Trigonal SnAs2Se4 from first principles

SnAs2Se4 was derived from SnSb2Se4 (R-3m; itself a constructed crystal) by replacing Sb by As.

How was it computed?
Our DFT code relaxed the cell in r2SCAN+rVV10, with our DFT code's soft PAW datasets, plane waves to 500 eV, Gaussian smearing of 0.1 eV. That geometry also served for G0W0@r2SCAN (VASP). A copy was also relaxed with rVV10 (our DFT code).

Computing times, on virtual CPUs of a shared AMD EPYC server
Method | k-points | One run
r2SCAN+rVV10 (our DFT code) | 10×10×10 | 1.7 min on 1 CPU
rVV10 (our DFT code) | 10×10×10 | 92 s on 1 CPU
r2SCAN (our DFT code) | 10×10×10 | 66 s on 1 CPU
HSE12 (our DFT code) | 5×5×5 | 38 s on 4 CPUs
HSE06 (our DFT code) | 10×10×10 | 50 s on 16 CPUs
G0W0@r2SCAN (VASP) | 4×4×4 | not given
One run is the wall time to compute the 7-atom cell from scratch, at fixed geometry with those k-points, plus any analysis of its bands, orbitals and charges, which differs between methods.

The G0W0@r2SCAN gap is rough, as its basis and k-mesh aren't fully converged.

Where are the atoms?
The crystal is trigonal (R-3m). Its primitive cell in POSCAR format:
SnAs2Se4
1.0
-1.9438 -3.3667 0
-1.9438 3.3667 0
1.9438 -1.1222 -12.8334
Se Sn As
4 1 2
Direct
0.8703 0.7406 0.6109
0.1297 0.2594 0.3891
0.7152 0.4304 0.1456
0.2848 0.5696 0.8544
0 0 0
0.5729 0.1457 0.7186
0.4271 0.8543 0.2814

What is known of its stability?
At 0 K, r2SCAN+rVV10 finds it unstable, with imaginary vibration at the zone centre (down to 53i cm⁻¹).

What does the calculation predict?
Property | Method and value
Band gap (eV) | r2SCAN+rVV10 gives 0.40, G0W0@r2SCAN gives 0.58, rVV10 gives 0.08
Formation energy (eV/atom) | r2SCAN+rVV10 gives −0.174, rVV10 gives −0.192
Volume per atom (Å³) | r2SCAN+rVV10 gives 23.99, rVV10 gives 25.24
Bulk modulus (GPa) | rVV10 gives 45
Harmonic-mean electron mass (m_e) | r2SCAN+rVV10 gives 0.157
Harmonic-mean hole mass (m_e) | r2SCAN+rVV10 gives 0.23

In r2SCAN+rVV10 the gap is indirect; the valence edge is mainly Se p; the conduction edge is mainly As p and Se s.